Relaxed structures: Pbcn AlTaO4(010) on C2/m In2Ge2O7(010)

3 cells of AlTaO4(010) on 2 of In2Ge2O7(010), with [10-1] along [100]; the film is strained by +4.5% and −2.8% in the plane and −0.2% along its normal. The learned potential PET-MAD placed the film on the substrate, for up to three pairs of terminations. DFT then relaxed up to 6 Å on each side of the interface, with the rest of the substrate held and the rest of the film rigid, and the same atoms of each slab alone.

The interface (24 Al, 20 Ge, 20 In, 166 O and 24 Ta atoms), relaxed in r2SCAN+rVV10:
254
Lattice="-1.428 6.5385 0 -9.877 0 0 0 0 57.6" pbc="T T F"
O -9.164 1.854 7.003
O -4.225 1.854 7.003
O -7.083 4.686 6.999
O -2.145 4.686 6.999
In -5.653 3.272 7.214
In -0.715 3.272 7.214
O -7.407 0.001 8.083
O -2.469 0.001 8.083
Ge -8.254 1.478 8.468
Ge -3.316 1.478 8.468
Ge -7.989 5.064 8.467
Ge -3.05 5.064 8.467
O -6.879 2.545 8.764
O -1.941 2.545 8.764
O -9.364 3.999 8.765
O -4.426 3.999 8.765
O -7.033 5.066 9.95
O -2.095 5.066 9.95
O -9.211 1.473 9.95
O -4.273 1.473 9.95
In -5.653 3.271 10.365
In -0.714 3.271 10.365
In -4.939 0.001 11.308
In -0.001 0.001 11.308
O -6.326 1.701 11.592
O -1.387 1.701 11.592
O -9.919 4.838 11.594
O -4.98 4.838 11.594
O -8.661 0.591 13.028
O -3.723 0.591 13.028
Ge -7.331 1.733 13.028
Ge -2.392 1.733 13.028
O -8.122 3.269 13.028
O -3.183 3.269 13.028
Ge -8.913 4.805 13.028
Ge -3.974 4.805 13.028
O -7.582 5.948 13.028
O -2.644 5.948 13.028
O -6.359 1.696 14.492
O -1.421 1.696 14.492
O -9.884 4.842 14.492
O -4.946 4.842 14.492
In -4.938 0 14.732
In 0 0 14.732
In -5.652 3.269 15.727
In -0.714 3.269 15.727
O -9.17 1.573 15.968
O -4.232 1.573 15.968
O -7.073 4.966 15.968
O -2.135 4.966 15.968
O -7.408 0 17.432
O -2.469 0 17.432
Ge -8.199 1.536 17.432
Ge -3.26 1.536 17.432
O -6.869 2.679 17.432
O -1.93 2.679 17.432
O -9.375 3.86 17.432
O -4.436 3.86 17.432
Ge -8.045 5.003 17.432
Ge -3.106 5.003 17.432
O -9.17 1.573 18.896
O -4.232 1.573 18.896
O -7.073 4.966 18.896
O -2.135 4.966 18.896
In -5.652 3.269 19.137
In -0.714 3.269 19.137
In -4.938 0 20.131
In 0 0 20.131
O -6.359 1.696 20.372
O -1.421 1.696 20.372
O -9.884 4.842 20.372
O -4.946 4.842 20.372
O -8.661 0.591 21.836
O -3.723 0.591 21.836
Ge -7.331 1.733 21.836
Ge -2.392 1.733 21.836
O -8.122 3.269 21.836
O -3.183 3.269 21.836
Ge -8.913 4.805 21.836
Ge -3.974 4.805 21.836
O -7.582 5.948 21.836
O -2.644 5.948 21.836
O -6.396 1.671 23.301
O -1.383 1.719 23.285
O -9.923 4.819 23.284
O -4.907 4.868 23.302
In -4.939 -0.001 23.547
In 0 0.001 23.545
In -5.652 3.269 24.421
In -0.714 3.269 24.592
O -4.222 1.579 24.705
O -7.083 4.957 24.702
O -9.232 1.54 24.905
O -2.074 5.001 24.904
O -7.062 0.153 26.13
O -6.954 2.859 26.087
O -4.348 3.68 26.087
O -4.245 6.385 26.143
Ge -8.075 1.523 26.219
Ge -3.229 5.018 26.219
Ge -3.45 1.473 26.289
O -1.91 2.405 26.306
O -9.395 4.134 26.305
Ge -7.855 5.067 26.286
O -4.692 1.376 27.584
O -6.616 5.166 27.581
In -5.652 3.273 27.721
O -8.838 1.814 27.756
In -10.59 3.272 27.807
O -2.463 4.726 27.755
Al -4.939 0.009 29.134
O -3.169 0.499 29.343
O -8.135 6.054 29.34
O -0.629 1.795 29.41
O -6.937 2.769 29.364
O -4.364 3.777 29.363
O -10.672 4.755 29.41
Al -8.605 2.034 29.54
Al -2.696 4.514 29.54
Ta -1.983 1.131 30.584
Ta -9.318 5.42 30.582
O -5.25 1.277 30.738
Ta -5.653 3.281 30.748
O -6.055 5.271 30.735
O -8.397 0.835 30.836
O -2.347 3.162 30.809
O -8.954 3.389 30.808
O -2.906 5.715 30.835
O -3.128 0.871 32.249
O -8.174 5.682 32.249
Ta -4.939 0.011 32.346
O -0.656 1.39 32.261
O -6.893 3.008 32.281
O -4.41 3.544 32.279
O -10.646 5.162 32.26
Ta -8.763 2.169 32.455
Ta -2.539 4.384 32.455
Al -1.892 1.095 33.631
O -5.535 1.324 33.646
O -5.768 5.231 33.645
Al -9.41 5.457 33.63
O -8.113 0.838 33.675
O -2.011 3.035 33.693
Al -5.652 3.279 33.656
O -9.292 3.518 33.692
O -3.189 5.715 33.675
O -3.182 0.844 34.987
Al -6.821 1.097 35.03
O -0.586 1.35 34.988
O -6.95 3.024 34.987
Al -10.589 3.277 35.03
O -4.354 3.53 34.988
O -10.719 5.203 34.987
Al -4.481 5.456 35.03
O -8.123 5.709 34.988
Ta -9.874 0.006 36.235
Ta -3.766 2.186 36.235
Ta -7.534 4.365 36.235
O -8.076 0.861 36.418
O -5.569 1.334 36.417
O -1.967 3.04 36.418
O -9.337 3.513 36.417
O -5.736 5.22 36.418
O -3.228 5.693 36.417
O -3.302 0.951 37.849
O -0.467 1.246 37.849
O -7.07 3.13 37.849
O -4.235 3.425 37.849
O -10.839 5.31 37.849
O -8.004 5.605 37.849
Ta -6.823 1.096 38.028
Ta -0.714 3.275 38.028
Ta -4.483 5.455 38.028
Al -9.877 0.009 39.228
Al -3.768 2.188 39.228
Al -7.536 4.368 39.228
O -8.221 0.927 39.31
O -5.423 1.265 39.308
O -2.112 3.107 39.31
O -9.192 3.445 39.308
O -5.881 5.286 39.31
O -3.083 5.624 39.308
O -3.282 0.928 40.587
O -0.485 1.266 40.588
O -7.051 3.108 40.587
O -4.253 3.446 40.588
O -10.819 5.287 40.587
O -8.022 5.625 40.588
Al -4.937 0.008 40.669
Al -8.706 2.187 40.669
Al -2.597 4.367 40.669
Ta -1.884 1.098 41.868
Ta -5.652 3.277 41.868
Ta -9.42 5.457 41.868
O -8.24 0.95 42.048
O -5.405 1.245 42.048
O -2.132 3.13 42.048
O -9.173 3.424 42.048
O -5.9 5.309 42.048
O -3.065 5.604 42.048
O -3.136 0.859 43.48
O -0.63 1.333 43.479
O -6.904 3.038 43.48
O -4.398 3.513 43.479
O -10.672 5.218 43.48
O -8.167 5.692 43.479
Ta -4.935 0.009 43.661
Ta -8.703 2.188 43.661
Ta -2.595 4.368 43.661
O -8.121 0.844 44.91
Al -1.881 1.097 44.867
O -5.522 1.35 44.911
O -2.012 3.024 44.91
Al -5.65 3.276 44.867
O -9.29 3.53 44.911
O -5.78 5.203 44.91
Al -9.418 5.456 44.867
O -3.182 5.709 44.911
O -3.177 0.842 46.21
O -0.591 1.354 46.212
O -6.946 3.022 46.21
O -4.359 3.533 46.212
O -10.714 5.201 46.21
O -8.127 5.713 46.212
Al -6.821 1.097 46.304
Al -10.59 3.277 46.304
Al -4.481 5.456 46.304
Ta -9.876 0.006 47.404
Ta -3.767 2.186 47.404
Ta -7.536 4.365 47.404
O -8.077 0.825 47.684
O -5.567 1.372 47.684
O -1.969 3.004 47.684
O -9.335 3.551 47.684
O -5.737 5.184 47.684
O -3.227 5.731 47.684
O -3.372 0.894 49.072
O -0.397 1.305 49.074
O -7.14 3.074 49.072
O -4.165 3.485 49.074
O -10.909 5.253 49.072
O -7.933 5.664 49.074
Ta -6.826 1.097 49.407
Ta -0.717 3.276 49.407
Ta -4.485 5.455 49.407
Al -0.003 0.008 50.228
Al -3.771 2.188 50.228
Al -7.54 4.367 50.228
O -8.236 0.647 50.597
O -5.416 1.552 50.594
O -2.127 2.826 50.597
O -9.184 3.732 50.594
O -5.896 5.006 50.597
O -3.076 5.911 50.594

The strained slab of Pbcn AlTaO4(010) alone (24 Al, 96 O and 24 Ta atoms), relaxed in r2SCAN+rVV10:
144
Lattice="-1.428 6.5385 0 -9.877 0 0 0 0 34.56" pbc="T T F"
O -3.297 0.648 6.64
O -0.47 1.553 6.64
O -7.065 2.827 6.64
O -4.238 3.732 6.64
O -10.833 5.006 6.64
O -8.007 5.912 6.64
Al -4.938 0.01 7.009
Al -8.706 2.19 7.009
Al -2.597 4.369 7.009
Ta -1.883 1.1 7.823
Ta -5.652 3.279 7.823
Ta -9.42 5.459 7.823
O -8.309 0.898 8.171
O -5.334 1.302 8.171
O -2.2 3.078 8.171
O -9.103 3.481 8.171
O -5.969 5.257 8.171
O -2.994 5.661 8.171
O -3.136 0.831 9.548
O -0.63 1.369 9.548
O -6.905 3.011 9.548
O -4.398 3.548 9.548
O -10.673 5.19 9.548
O -8.166 5.728 9.548
Ta -4.937 0.01 9.825
Ta -8.706 2.19 9.825
Ta -2.597 4.369 9.825
Al -1.882 1.1 10.922
Al -5.651 3.279 10.922
Al -9.419 5.459 10.922
O -8.115 0.841 11.024
O -5.528 1.359 11.024
O -2.007 3.021 11.025
O -9.296 3.538 11.024
O -5.775 5.2 11.025
O -3.188 5.718 11.024
O -3.182 0.847 12.318
O -0.586 1.353 12.319
O -6.95 3.026 12.318
O -4.354 3.533 12.319
O -10.718 5.206 12.318
O -8.122 5.712 12.319
Al -6.821 1.1 12.361
Al -10.589 3.28 12.361
Al -4.481 5.459 12.361
Ta -9.874 0.009 13.567
Ta -3.765 2.189 13.567
Ta -7.534 4.368 13.567
O -8.076 0.864 13.749
O -5.568 1.337 13.748
O -1.967 3.043 13.749
O -9.337 3.516 13.748
O -5.735 5.223 13.749
O -3.228 5.696 13.748
O -3.302 0.953 15.18
O -0.467 1.248 15.18
O -7.07 3.133 15.18
O -4.235 3.428 15.18
O -10.838 5.312 15.18
O -8.003 5.607 15.18
Ta -6.823 1.098 15.36
Ta -10.591 3.278 15.36
Ta -4.482 5.457 15.36
Al -9.876 0.012 16.559
O -8.221 0.93 16.642
O -5.423 1.268 16.639
Al -3.768 2.191 16.559
O -2.112 3.11 16.642
O -9.191 3.448 16.639
Al -7.536 4.371 16.559
O -5.88 5.289 16.642
O -3.083 5.627 16.639
O -3.282 0.931 17.918
O -0.485 1.269 17.919
O -7.05 3.111 17.918
O -4.253 3.449 17.919
O -10.819 5.29 17.918
O -8.021 5.628 17.919
Al -4.937 0.011 18
Al -8.705 2.19 18
Al -2.597 4.37 18
Ta -1.883 1.101 19.2
Ta -5.651 3.28 19.2
Ta -9.42 5.46 19.2
O -8.24 0.953 19.379
O -5.405 1.248 19.379
O -2.132 3.133 19.379
O -9.173 3.427 19.379
O -5.9 5.312 19.379
O -3.064 5.606 19.379
O -3.135 0.862 20.812
O -0.63 1.336 20.81
O -6.904 3.041 20.812
O -4.398 3.516 20.81
O -10.672 5.221 20.812
O -8.166 5.695 20.81
Ta -4.935 0.011 20.992
Ta -8.703 2.191 20.992
Ta -2.595 4.37 20.992
O -8.12 0.847 22.241
Al -1.881 1.1 22.198
O -5.522 1.353 22.242
O -2.012 3.027 22.241
Al -5.65 3.279 22.198
O -9.29 3.533 22.242
O -5.78 5.206 22.241
Al -9.418 5.459 22.198
O -3.181 5.712 22.242
O -3.177 0.845 23.542
O -0.591 1.357 23.543
O -6.945 3.024 23.542
O -4.359 3.536 23.543
O -10.714 5.204 23.542
O -8.127 5.716 23.543
Al -6.821 1.1 23.635
Al -10.589 3.28 23.635
Al -4.481 5.459 23.635
Ta -9.876 0.009 24.735
Ta -3.767 2.188 24.735
Ta -7.535 4.368 24.735
O -8.077 0.827 25.016
O -5.566 1.375 25.015
O -1.968 3.007 25.016
O -9.335 3.554 25.015
O -5.737 5.186 25.016
O -3.226 5.733 25.015
O -3.372 0.897 26.403
O -0.396 1.308 26.405
O -7.14 3.077 26.403
O -4.165 3.488 26.405
O -10.908 5.256 26.403
O -7.933 5.667 26.405
Ta -6.825 1.099 26.738
Ta -0.717 3.279 26.738
Ta -4.485 5.458 26.738
Al -0.003 0.011 27.559
Al -3.771 2.191 27.559
Al -7.54 4.37 27.559
O -8.236 0.65 27.928
O -5.416 1.555 27.925
O -2.127 2.829 27.928
O -9.184 3.734 27.925
O -5.895 5.009 27.928
O -3.076 5.914 27.925
